Relaxed crystal structures

Fe2OsAl (P4/nmm), relaxed in r2SCAN:
{"group": "P4/nmm", "origin": 2, "cell": {"a": 4.151, "c": 5.872}, "sites": [["Os", "2a", 0.75, 0.25, 0], ["Fe", "2b", 0.75, 0.25, 0.5], ["Fe", "2c", 0.25, 0.25, 0.2631], ["Al", "2c", 0.25, 0.25, 0.7431]]}

Mn3Fe6Ir3Ga4 (Cm), relaxed in r2SCAN:
{"group": "Cm", "cell": {"a": 8.017, "b": 7.979, "c": 6.52, "beta": 89.82}, "sites": [["Ir", "2a", 0, 0, 0], ["Ir", "4b", 0.2472, 0.2516, -0.0008], ["Fe", "2a", 0.5005, 0, 0.0013], ["Fe", "2a", 0.0037, 0, 0.4959], ["Fe", "4b", 0.248, 0.2497, 0.4939], ["Fe", "2a", 0.501, 0, 0.4946], ["Fe", "2a", 0.2542, 0, 0.2562], ["Mn", "2a", 0.7509, 0, 0.2499], ["Mn", "4b", 0.4982, 0.2464, 0.7437], ["Ga", "2a", 0.2527, 0, 0.7452], ["Ga", "2a", 0.7494, 0, 0.742], ["Ga", "4b", 0.4981, 0.2472, 0.252]]}

Fe5OsAl2 (Immm), relaxed in r2SCAN:
{"group": "Immm", "cell": {"a": 3.986, "b": 4.087, "c": 12.221}, "sites": [["Os", "2a", 0, 0, 0], ["Fe", "2c", 0.5, 0.5, 0], ["Fe", "4i", 0, 0, 0.251], ["Al", "4j", 0.5, 0, 0.129], ["Fe", "4j", 0.5, 0, 0.3697]]}

Fe2OsAl (F-43m), relaxed in r2SCAN:
{"group": "F-43m", "cell": {"a": 5.909}, "sites": [["Fe", "4a", 0, 0, 0], ["Fe", "4c", 0.25, 0.25, 0.25], ["Os", "4b", 0.5, 0.5, 0.5], ["Al", "4d", 0.75, 0.75, 0.75]]}

Fe2OsAl (Imma), relaxed in r2SCAN:
{"group": "Imma", "cell": {"a": 5.961, "b": 6.082, "c": 5.72}, "sites": [["Os", "4a", 0, 0, 0], ["Fe", "4b", 0, 0, 0.5], ["Al", "4c", 0.25, 0.25, 0.25], ["Fe", "4d", 0.25, 0.25, 0.75]]}

Fe2IrBe (Imma), relaxed in revTPSS:
{"group": "Imma", "cell": {"a": 5.704, "b": 5.627, "c": 5.595}, "sites": [["Ir", "4a", 0, 0, 0], ["Fe", "4b", 0, 0, 0.5], ["Be", "4c", 0.25, 0.25, 0.25], ["Fe", "4d", 0.25, 0.25, 0.75]]}
